Relaxed surfaces of YCuO2 (P63/mmc)

Miller indices refer to the conventional cell with roughly a = 3.5 Å, c = 11.4 Å. A slab's termination, or an adsorbate's site, needn't be the most stable one. Unless it was free, the lattice is the bulk crystal's, which may come from another functional.

A (10-10) slab (8 Cu, 16 O and 8 Y atoms), relaxed in r2SCAN+U:
32
Lattice="3.5243 0 0 0 11.4169 0 0 0 26.4913" pbc="T T F"
O 0 6.746 7.777
Cu 0 8.563 7.776
O 0 10.38 7.777
Y 1.762 5.912 8.706
Y 1.762 11.213 8.706
O 0 1.036 9.659
Cu 0 2.854 9.725
O 0 4.672 9.659
O 1.762 6.732 10.746
O 1.762 10.393 10.746
Cu 1.762 8.563 10.754
Y 0 0.081 11.718
Y 0 5.628 11.718
O 1.762 1.036 12.773
Cu 1.762 2.854 12.792
O 1.762 4.673 12.773
O 0 6.744 13.718
Cu 0 8.563 13.699
O 0 10.381 13.718
Y 1.762 5.789 14.773
Y 1.762 11.336 14.773
O 0 1.024 15.745
Cu 0 2.854 15.737
O 0 4.685 15.745
O 1.762 6.745 16.832
Cu 1.762 8.563 16.767
O 1.762 10.381 16.832
Y 0 0.204 17.785
Y 0 5.505 17.785
O 1.762 1.037 18.715
Cu 1.762 2.854 18.715
O 1.762 4.671 18.715

A (10-16) slab (14 Cu, 28 O and 14 Y atoms), relaxed in r2SCAN+U:
56
Lattice="3.5243 0 0 0 21.5803 0 0 0 25.6595" pbc="T T F"
O 1.648 1.695 7.711
Y 3.411 2.961 8.18
O 2.023 11.917 8.183
O 0.376 15.497 8.258
O 1.655 4.386 8.443
Y 2.099 14.063 8.563
Cu 2.605 18.539 8.78
O 3.366 20.328 9.132
Cu 0.034 7.04 9.241
Y 1.632 0.263 9.322
Y 0.236 11.164 9.345
Cu 0.919 16.817 9.393
O 0.114 8.851 9.808
O 0.315 13.313 9.795
O 3.398 1.61 9.948
Cu 1.756 5.441 9.859
O 1.652 17.942 10.717
O 1.954 10.912 10.944
Y 3.466 19.532 11.239
Y 1.862 8.754 11.294
Cu 0.196 14.311 11.254
O 1.794 6.384 11.419
Cu 3.432 2.634 11.473
O 1.678 20.848 11.521
Cu 1.909 11.879 12.514
O 0.023 15.464 12.618
O 0.082 8.33 12.717
Y 0.01 6.042 12.823
Y 1.772 16.831 12.823
O 3.463 3.754 12.929
O 3.521 18.198 13.028
Cu 1.635 0.206 13.13
O 1.866 12.814 14.125
O 1.751 5.7 14.229
Cu 0.112 9.448 14.174
Y 1.683 3.329 14.352
Y 0.078 14.13 14.407
Cu 3.349 19.35 14.393
O 1.59 1.172 14.701
O 1.892 15.721 14.93
O 0.146 10.471 15.7
O 3.43 3.231 15.836
Cu 1.789 6.642 15.789
O 3.228 20.35 15.85
Y 3.308 0.919 16.299
Y 1.912 11.818 16.324
Cu 2.625 16.847 16.253
Cu 3.511 5.043 16.404
O 0.178 13.334 16.513
Cu 0.941 15.121 16.866
Y 1.443 19.601 17.083
O 1.888 7.697 17.206
O 3.166 18.167 17.389
O 1.521 0.167 17.461
Y 0.131 9.121 17.468
O 1.895 10.388 17.936

A (10-12) slab (16 Cu, 32 O and 16 Y atoms), relaxed in r2SCAN+U:
64
Lattice="7.0487 0 0 0 12.9464 0 0 0 26.1402" pbc="T T F"
O 0.004 9.015 7.991
O 3.541 10.541 8.485
O 1.754 3.497 8.79
O 5.294 3.494 8.789
Cu 2.381 11.997 8.889
Cu 4.69 12.002 8.926
Y 0.001 2.263 9.149
Y 3.523 2.316 9.166
Y 1.681 8.976 9.207
Y 5.368 8.974 9.197
O 1.741 0.719 9.382
O 5.309 0.731 9.421
Cu 1.725 5.185 9.467
Cu 5.323 5.183 9.463
O 1.744 6.89 10.143
O 5.304 6.887 10.139
O 3.526 8.997 10.68
O 7.047 9.101 10.677
O 0.018 2.126 11.334
O 3.505 2.128 11.343
Cu 3.542 10.656 11.398
Cu 7.026 10.686 11.502
Y 3.527 7.067 11.625
Y 1.762 0.66 11.672
Y 5.286 0.725 11.721
Y 7.046 7.073 11.654
O 3.541 12.309 12.149
O 7.032 12.34 12.193
Cu 0.02 3.72 12.261
Cu 3.504 3.711 12.29
O 1.756 7.598 13.027
O 5.292 7.605 13.008
O 0.006 5.343 13.113
O 3.519 5.336 13.132
O 1.779 0.601 13.947
Cu 1.742 9.22 13.879
Cu 5.307 9.23 13.85
O 5.27 0.632 13.991
Y 3.525 12.216 14.42
Y 1.765 5.868 14.486
Y 5.284 5.874 14.515
Y 0 12.281 14.468
Cu 1.785 2.255 14.638
Cu 5.269 2.285 14.742
O 1.744 10.815 14.807
O 5.306 10.813 14.798
O 1.764 3.84 15.463
O 5.285 3.943 15.461
O 0.018 6.05 15.998
O 3.507 6.054 16.001
Cu 0.037 7.756 16.673
Cu 3.488 7.758 16.678
O 3.502 12.209 16.719
O 0.021 12.222 16.758
Y 0.082 3.964 16.933
Y 3.443 3.967 16.943
Y 5.287 10.625 16.974
Y 1.761 10.678 16.992
Cu 4.121 0.938 17.214
Cu 6.43 0.944 17.251
O 0.008 9.444 17.35
O 3.516 9.446 17.351
O 5.269 2.4 17.655
O 1.758 3.926 18.149

A (20-23) slab (32 Cu, 64 O and 32 Y atoms), relaxed in r2SCAN+U:
128
Lattice="7.0487 0 0 1.7622 24.6013 0 0 0 26.6315" pbc="T T F"
O 5.292 19.236 7.821
Y 0.01 0.04 7.905
O 1.764 19.315 7.925
O 7.06 12.014 7.996
O 3.536 13.521 8.284
Y 7.052 18.141 8.464
Y 3.528 18.182 8.466
Cu 1.763 21.05 8.466
Cu 2.382 15 8.588
Cu 4.684 15 8.634
Cu 5.295 20.886 8.605
O 1.598 0.593 9.035
O 5.457 0.587 9.019
O 1.73 16.676 8.953
O 5.33 16.677 9.002
O 1.768 22.829 8.956
Y 1.689 12.127 9.209
Y 5.373 12.119 9.2
O 1.765 6.705 9.28
O 5.291 6.704 9.278
O 5.293 22.539 9.317
Cu 5.384 2.299 9.624
Cu 1.67 2.303 9.651
Y 3.528 5.563 9.823
Y 7.052 5.562 9.824
Cu 1.743 8.433 9.815
Cu 5.315 8.431 9.817
O 5.287 4.045 10.143
O 1.768 4.052 10.17
O 1.755 10.175 10.36
O 5.306 10.173 10.363
Y 3.598 23.367 10.391
Y 6.986 23.372 10.39
O 3.52 18.33 10.64
O 7.063 18.334 10.642
O 3.536 12.328 10.687
O 7.05 12.425 10.656
Y 1.766 16.993 11.246
Cu 3.545 14.033 11.278
Y 5.293 17.032 11.271
Cu 3.526 20.044 11.286
Cu 7.056 20.048 11.281
Cu 7.039 14.067 11.372
O 1.769 23.967 11.693
O 5.291 24.003 11.743
Y 3.528 10.499 11.814
Y 7.055 10.509 11.837
O 3.539 15.751 11.876
O 7.045 15.782 11.915
O 3.541 5.498 12.009
O 7.039 5.497 12.011
O 3.519 21.718 11.984
O 7.064 21.722 11.982
Cu 7.067 1.074 12.322
Cu 3.515 1.093 12.393
Y 5.291 4.037 12.42
Y 1.765 4.088 12.453
Cu 3.545 7.173 12.79
Cu 7.036 7.177 12.78
O 3.516 2.789 13.049
O 7.065 2.766 13.016
O 1.76 11.162 13.135
O 5.299 11.153 13.156
Y 5.292 22.292 13.302
Y 1.767 22.36 13.277
O 3.537 8.889 13.444
O 7.046 8.897 13.423
O 1.78 17.261 13.529
O 5.28 17.285 13.563
Cu 1.751 12.878 13.789
Cu 5.309 12.874 13.799
Y 3.531 15.963 14.126
Y 7.054 16.013 14.159
Cu 1.782 18.958 14.186
Cu 5.278 18.977 14.257
O 1.755 14.552 14.569
O 5.306 14.554 14.568
O 3.539 22.934 14.595
O 7.044 22.93 14.597
O 1.758 4.3 14.703
O 5.301 4.269 14.663
Y 5.29 9.541 14.741
Y 1.768 9.552 14.764
O 1.768 20.649 14.836
O 5.29 20.685 14.886
Cu 5.307 5.984 15.207
Cu 1.77 0.007 15.293
Cu 5.289 0.003 15.297
Y 7.052 3.019 15.308
Y 3.531 3.058 15.333
Cu 1.752 6.018 15.301
O 1.777 1.721 15.938
O 5.282 1.717 15.937
O 5.295 7.626 15.922
O 1.76 7.723 15.892
O 3.542 9.875 16.218
O 7.04 9.878 16.216
Y 3.46 21.285 16.188
Y 7.121 21.28 16.188
O 3.528 15.999 16.409
O 7.058 16.006 16.436
Cu 3.554 11.618 16.763
Cu 7.03 11.62 16.761
Y 1.768 14.488 16.756
Y 5.293 14.489 16.755
Cu 3.627 17.748 16.927
Cu 6.961 17.752 16.955
O 3.532 13.346 17.299
O 7.054 13.346 17.301
O 1.765 22.114 17.262
Y 3.607 7.923 17.37
Y 6.972 7.932 17.379
O 3.698 19.458 17.544
O 3.566 3.374 17.625
O 7.015 3.374 17.576
O 6.888 19.464 17.559
O 5.29 21.823 17.623
Cu 0.612 5.051 17.945
Cu 2.915 5.051 17.991
Cu 1.763 23.766 17.974
Y 1.768 1.869 18.113
Y 5.294 1.91 18.114
Cu 5.296 23.602 18.113
O 1.761 6.529 18.295
O 5.285 8.037 18.583
O 3.533 0.736 18.653
Y 5.287 20.011 18.674
O 7.053 0.815 18.758

A (11-27) slab (36 Cu, 72 O and 36 Y atoms), relaxed in r2SCAN+U:
144
Lattice="12.2087 0 0 3.0522 16.8078 0 0 0 26.0728" pbc="T T F"
O 2.628 10.233 8.034
O 8.756 10.212 8.075
O 3.938 15.001 8.117
Y 0.019 0.1 8.239
O 10.439 14.883 8.237
O 2.031 0.671 8.548
O 10.051 1.054 8.455
Cu 13.764 11.75 8.537
Cu 7.692 11.752 8.518
Y 8.671 8.149 8.642
Y 2.574 8.169 8.638
O 1.91 6.031 8.732
O 7.999 5.988 8.661
Cu 10.806 2.725 8.95
Y 6.045 15.438 8.889
Y 12.207 15.471 8.994
O 6.658 8.369 9.206
O 12.775 8.427 9.214
O 7.101 13.428 9.179
Cu 3.702 10.993 9.292
Cu 9.837 11.062 9.281
O 13.222 13.434 9.263
Y 6.053 6.339 9.528
Cu 4.424 2.506 9.554
Y 12.163 6.406 9.569
O 11.167 4.357 9.744
O 7.921 16.14 9.714
Cu 8.85 1.795 9.778
Cu 2.089 1.91 9.83
O 4.955 4.335 9.8
Y 9.217 14.304 9.837
Y 3.106 14.025 9.959
O 14.378 16.007 9.96
O 3.995 7.213 10.09
O 10.058 7.158 10.097
Y 9.059 5.089 10.404
Cu 6.762 9.735 10.402
Cu 12.882 9.768 10.439
Y 2.969 5.213 10.535
O 10.317 12.293 10.534
O 4.236 12.156 10.584
O 5.106 14.923 10.789
O 11.26 15.013 10.892
Cu 4.936 0.598 10.958
O 8.103 3.015 10.976
O 1.998 3.201 11.088
Cu 11.194 0.502 11.213
Y 6.191 12.982 11.281
Y 12.243 12.988 11.338
O 7.073 5.766 11.375
O 13.134 5.835 11.431
Cu 4.111 8.45 11.447
Cu 10.202 8.408 11.449
O 7.12 10.977 11.688
O 13.207 10.991 11.749
Y 6.071 3.78 11.762
Y 12.147 3.849 11.817
O 8.22 13.659 11.968
O 14.33 13.652 12.028
Cu 5.07 16.174 12.15
O 5.076 1.818 12.308
Cu 11.305 16.208 12.257
O 11.196 1.893 12.385
O 10.095 4.574 12.432
Y 9.189 11.658 12.388
O 4.067 4.579 12.545
Y 3.069 11.638 12.478
Cu 7.032 7.016 12.755
Cu 13.112 7.081 12.781
O 4.053 9.616 12.835
O 10.188 9.624 12.801
Y 3.052 2.584 13.036
Y 9.156 2.584 13.036
O 5.104 12.36 13.237
O 11.177 12.352 13.272
Cu 8.253 14.896 13.292
Cu 14.333 14.961 13.318
O 2.037 0.589 13.528
O 8.218 0.595 13.641
Y 6.087 10.338 13.594
O 7.117 3.275 13.688
Y 12.176 10.319 13.685
O 1.029 3.351 13.765
Cu 10.06 5.768 13.816
Cu 4.087 5.803 13.922
O 7.035 8.325 14.044
O 13.145 8.317 14.104
Y 6.166 1.32 14.256
Y 12.242 1.389 14.31
O 8.158 10.985 14.323
O 2.037 10.999 14.385
Cu 5.046 13.527 14.626
Cu 11.163 13.569 14.623
O 8.231 16.142 14.642
Y 9.122 8.988 14.735
O 14.292 16.211 14.698
Y 2.965 8.995 14.792
Cu 7.119 4.666 14.859
O 4.106 1.967 14.985
O 10.21 2.154 15.097
Cu 1.168 4.571 15.115
O 10.105 6.963 15.181
O 4.051 7.053 15.283
O 11.049 9.683 15.539
O 4.921 9.82 15.488
Y 6.188 16.763 15.538
Cu 8.484 12.209 15.634
Y 9.254 0.079 15.668
Cu 2.395 12.242 15.67
O 5.162 14.764 15.983
O 11.307 14.818 15.976
O 6.987 5.969 16.113
Y 6.05 7.951 16.114
Cu 4.016 3.259 16.243
Y 12.148 7.672 16.236
O 1.15 0.834 16.272
O 7.146 0.812 16.329
Cu 9.463 3.374 16.295
O 1.236 5.836 16.359
Cu 1.68 2.662 16.519
Y 3.104 15.637 16.544
Y 9.202 15.57 16.504
O 8.143 8.543 16.81
Cu 11.528 10.914 16.792
Cu 5.454 10.983 16.781
O 2.056 8.548 16.894
O 8.59 13.55 16.859
O 2.498 13.608 16.867
Cu 7.507 2.444 17.123
Y 9.158 6.505 17.079
Y 3.112 6.538 17.184
O 7.246 15.945 17.34
Y 6.582 13.808 17.435
Y 12.694 13.828 17.431
O 13.366 15.989 17.412
O 4.073 4.498 17.525
Cu 7.601 10.227 17.536
O 8.262 4.114 17.618
Cu 13.673 10.224 17.554
Y 6.085 5.068 17.834
O 10.926 7.093 17.836
O 5.219 6.975 17.956
O 6.529 11.743 18.039
O 12.609 11.764 17.998

A (10-11) slab (16 Cu, 32 O and 16 Y atoms), relaxed in r2SCAN+U:
64
Lattice="7.0487 0 0 1.7622 11.8178 0 0 0 27.0945" pbc="T T F"
Y 7.045 0.047 7.923
O 5.286 6.643 8.399
O 1.764 6.704 8.462
O 1.597 0.747 8.943
Cu 1.765 8.463 8.866
O 5.453 0.752 8.952
Cu 5.284 8.352 9.02
Y 3.528 5.659 9.208
Y 7.046 5.669 9.213
O 1.761 10.253 9.251
Cu 1.661 2.49 9.431
Cu 5.39 2.492 9.456
O 5.286 10.051 9.597
O 1.763 4.26 9.808
O 5.286 4.261 9.843
Y 3.593 10.985 10.576
Y 6.98 10.983 10.577
O 3.517 5.965 11.375
O 7.056 5.967 11.381
Cu 3.516 7.738 11.841
Cu 7.057 7.738 11.848
O 1.762 11.733 11.805
O 5.286 11.764 11.855
Y 1.762 4.645 12.056
Y 5.287 4.677 12.074
Cu 7.04 1.678 12.276
O 3.51 9.494 12.315
O 7.063 9.495 12.317
Cu 3.533 1.696 12.35
O 7.042 3.438 12.799
O 3.532 3.46 12.825
Y 1.763 10.28 13.532
Y 5.286 10.202 13.563
O 1.755 5.204 14.27
O 5.294 5.227 14.296
Cu 1.753 6.969 14.744
Cu 5.296 6.987 14.818
O 3.539 10.988 14.779
O 7.034 10.988 14.777
Y 3.524 4.019 15.038
Y 7.048 3.987 15.021
Cu 5.278 0.927 15.246
O 1.762 8.718 15.239
Cu 1.77 0.927 15.254
O 5.287 8.75 15.289
O 1.769 2.699 15.719
O 5.279 2.698 15.713
Y 3.456 9.498 16.519
Y 7.118 9.5 16.517
O 3.523 4.405 17.286
O 7.049 4.404 17.252
O 1.763 10.432 17.498
Cu 6.945 6.173 17.638
Cu 3.625 6.175 17.664
O 5.288 10.23 17.843
Y 1.758 3.006 17.886
Y 5.29 2.995 17.881
Cu 7.051 0.312 18.074
O 6.882 7.912 18.143
Cu 3.522 0.201 18.228
O 3.689 7.918 18.152
O 3.523 1.961 18.632
O 7.05 2.022 18.696
Y 5.29 8.618 19.172

A (21-30) slab (18 Cu, 36 O and 18 Y atoms), relaxed in r2SCAN+U:
72
Lattice="9.3245 0 0 0 11.4169 0 0 0 25.2979" pbc="T T F"
O 0.737 6.745 7.714
Cu 0.727 8.563 7.724
O 0.737 10.381 7.714
Y 2.602 5.77 8.257
Y 2.602 11.355 8.257
O 4.407 1.055 8.462
Cu 4.38 2.854 8.497
O 4.407 4.653 8.462
O 6.703 6.766 8.952
Cu 6.703 8.563 8.996
O 6.703 10.359 8.952
Y 8.664 5.986 9.235
Y 8.664 11.139 9.235
O 1.284 1.028 9.578
Cu 1.339 2.854 9.616
O 1.284 4.681 9.578
O 3.3 6.736 10.031
O 3.3 10.389 10.031
Cu 3.277 8.563 10.088
Y 5.377 0.105 10.211
Y 5.377 5.604 10.211
O 7.423 1.036 10.68
Cu 7.454 2.854 10.731
O 7.423 4.672 10.68
O 0.053 6.745 11.163
Cu 0.078 8.563 11.189
O 0.053 10.38 11.163
Y 1.994 0.114 11.591
Y 1.994 5.594 11.591
O 4.021 1.036 11.898
Cu 4.028 2.854 11.921
O 4.021 4.672 11.898
Cu 6.028 8.563 12.14
O 6.018 6.734 12.186
O 6.018 10.392 12.186
Y 7.992 0 12.649
Y 7.992 5.708 12.649
O 0.642 1.025 13.111
O 0.642 4.683 13.111
Cu 0.632 2.854 13.158
O 2.639 6.745 13.4
Cu 2.632 8.563 13.377
O 2.639 10.381 13.4
Y 4.667 5.823 13.707
Y 4.667 11.303 13.707
O 6.607 1.037 14.134
Cu 6.583 2.854 14.109
O 6.607 4.672 14.134
O 8.562 6.745 14.618
Cu 8.531 8.563 14.567
O 8.562 10.38 14.618
Y 1.283 5.813 15.087
Y 1.283 11.312 15.087
Cu 3.383 2.854 15.21
O 3.36 1.028 15.267
O 3.36 4.681 15.267
O 5.376 6.736 15.72
Cu 5.322 8.563 15.682
O 5.376 10.389 15.72
Y 7.321 0.277 16.063
Y 7.321 5.431 16.063
O 9.282 1.058 16.346
Cu 9.281 2.854 16.302
O 9.282 4.651 16.346
O 2.254 6.764 16.836
Cu 2.28 8.563 16.801
O 2.254 10.361 16.836
Y 4.059 0.061 17.041
Y 4.059 5.647 17.041
O 5.923 1.036 17.584
Cu 5.933 2.854 17.574
O 5.923 4.672 17.584
